Relaxed surfaces of Hg2Ti10B16Pb (P3m1)

Miller indices refer to the conventional cell with roughly a = 3.0 Å, c = 37.6 Å. A slab's termination, or an adsorbate's site, needn't be the most stable one. Unless it was free, the lattice is the bulk crystal's, which may come from another functional.

A (10-10) slab (64 B, 8 Hg, 4 Pb and 40 Ti atoms), relaxed in PBEsol with the first 58 atoms held:
116
Lattice="3.0417 0 0 0 37.4856 0 0 0 26.1147" pbc="T T F"
B 1.521 3.861 10.862
B 1.521 7.056 10.862
B 1.521 10.231 10.862
B 1.521 13.421 10.862
B 1.521 24.063 10.862
B 1.521 27.254 10.862
B 1.521 30.43 10.862
B 1.521 33.624 10.862
Ti 0 2.357 11.74
Ti 0 5.468 11.74
Ti 0 8.644 11.74
Ti 0 11.822 11.74
Ti 0 14.925 11.74
Ti 0 22.559 11.74
Ti 0 25.662 11.74
Ti 0 28.841 11.74
Ti 0 32.018 11.74
Ti 0 35.129 11.74
Hg 1.521 0 12.618
B 1.521 3.875 12.618
B 1.521 7.058 12.618
B 1.521 10.231 12.618
B 1.521 13.414 12.618
Hg 1.521 17.219 12.618
Pb 1.521 20.129 12.618
B 1.521 24.07 12.618
B 1.521 27.253 12.618
B 1.521 30.427 12.618
B 1.521 33.611 12.618
B 0 3.861 13.496
B 0 7.056 13.496
B 0 10.231 13.496
B 0 13.421 13.496
B 0 24.063 13.496
B 0 27.254 13.496
B 0 30.43 13.496
B 0 33.624 13.496
Ti 1.521 2.357 14.374
Ti 1.521 5.468 14.374
Ti 1.521 8.644 14.374
Ti 1.521 11.822 14.374
Ti 1.521 14.925 14.374
Ti 1.521 22.559 14.374
Ti 1.521 25.662 14.374
Ti 1.521 28.841 14.374
Ti 1.521 32.018 14.374
Ti 1.521 35.129 14.374
Hg 0 0 15.253
B 0 3.875 15.253
B 0 7.058 15.253
B 0 10.231 15.253
B 0 13.414 15.253
Hg 0 17.219 15.253
Pb 0 20.129 15.253
B 0 24.07 15.253
B 0 27.253 15.253
B 0 30.427 15.253
B 0 33.611 15.253
B 1.521 7.049 7.622
B 1.521 10.25 7.621
B 1.521 24.157 7.638
B 1.521 30.416 7.637
B 1.521 33.635 7.648
B 1.521 3.812 7.658
B 1.521 13.475 7.662
B 0 3.769 8.2
B 0 7.055 8.187
B 0 10.24 8.188
B 0 13.537 8.202
B 0 24.114 8.181
B 0 30.35 8.184
B 0 33.697 8.194
Ti 1.521 5.435 9.141
Ti 1.521 11.855 9.146
Ti 1.521 22.588 9.115
Ti 1.521 32.022 9.136
Ti 1.521 2.282 9.216
Ti 1.521 8.647 9.15
Ti 1.521 15.003 9.225
Ti 1.521 25.682 9.198
Ti 1.521 28.825 9.195
Ti 1.521 35.18 9.196
Pb 0 20.148 9.482
Hg 0 17.311 9.765
Hg 0 37.473 9.892
B 0 3.845 9.989
B 0 7.054 9.98
B 0 10.237 9.98
B 0 13.445 9.992
B 0 24.074 9.987
B 0 27.258 10.003
B 0 30.411 9.982
B 0 33.634 9.986
B 1.521 3.874 16.137
B 1.521 7.06 16.137
B 1.521 10.231 16.139
B 1.521 13.409 16.138
B 1.521 24.046 16.129
B 1.521 27.252 16.125
B 1.521 30.453 16.13
B 1.521 33.62 16.135
Ti 0 2.33 16.903
Ti 0 5.462 16.869
Ti 0 8.645 16.872
Ti 0 11.83 16.873
Ti 0 14.958 16.911
Ti 0 22.532 16.928
Ti 0 25.661 16.927
Ti 0 28.837 16.935
Ti 0 32.037 16.856
Ti 0 35.158 16.901
B 1.521 27.253 17.923
Hg 1.521 0 18.028
Hg 1.521 17.181 18.103
Pb 1.521 20.268 18.285
B 0 27.259 18.461
